Relaxed point defects in LiSi2N3 (Pbcn)

Each is one defect in a periodic cell, named by the atoms that it adds and removes. Nearby atoms may have rearranged, and its site needn't be the most stable one. Unless it was free, the lattice is the bulk crystal's, which may come from another functional.

One interstitial H atom (HLi8N24Si16, net moment 1 μB), relaxed in r2SCAN with the lattice free:
49
Lattice="0.0033 5.3018 4.7862 -9.2641 -0.0134 -4.7777 18.51 -10.5819 9.5611" pbc="T T T"
Li -4.589 -0.831 -1.462
Si -6.177 1.72 -0.902
N -2.833 -1.889 -0.812
N -7.439 4.545 0.82
Si -1.559 0.881 0.916
N 0.008 -3.859 1.187
Li -0.017 -1.816 1.233
Si 1.537 -4.461 1.485
Si -6.199 3.49 1.476
N -1.874 -0.707 1.583
N -2.795 1.936 1.589
N 2.751 -1.944 3.192
N 1.826 0.713 3.199
Si 6.185 -8.764 3.269
Si 6.16 -3.486 3.312
Si -1.568 4.456 3.311
Li 4.6 -6.172 3.569
N 4.621 -4.099 3.578
Li 0.007 1.816 3.611
N -0.035 3.857 3.592
Si 3.069 -3.526 3.873
Si 1.532 -0.878 3.879
N 6.474 -7.19 3.977
N 7.408 -4.537 3.965
H 3.78 0.008 4.623
N 1.813 -0.768 5.62
N 2.786 1.902 5.605
Si 7.727 -4.418 5.688
Si 6.156 -1.755 5.703
N 9.235 -9.136 5.961
Li 9.235 -7.1 6.008
N 4.622 -1.238 6.129
Li 4.589 0.822 6.195
Si 10.77 -9.741 6.257
N 6.526 -3.338 6.344
Si 3.055 -1.823 6.302
N 7.372 -6.002 6.367
N 11.975 -7.254 8.008
N 11.106 -4.584 7.987
Si 7.713 -0.832 8.087
N 13.876 -9.296 8.16
Li 9.26 -3.479 8.405
N 9.247 -1.439 8.36
Si 10.764 -6.175 8.657
N 16.634 -9.833 8.751
N 12.017 -3.387 10.372
Si 15.409 -7.055 10.474
N 13.858 -6.485 10.772
Li 13.876 -4.41 10.773
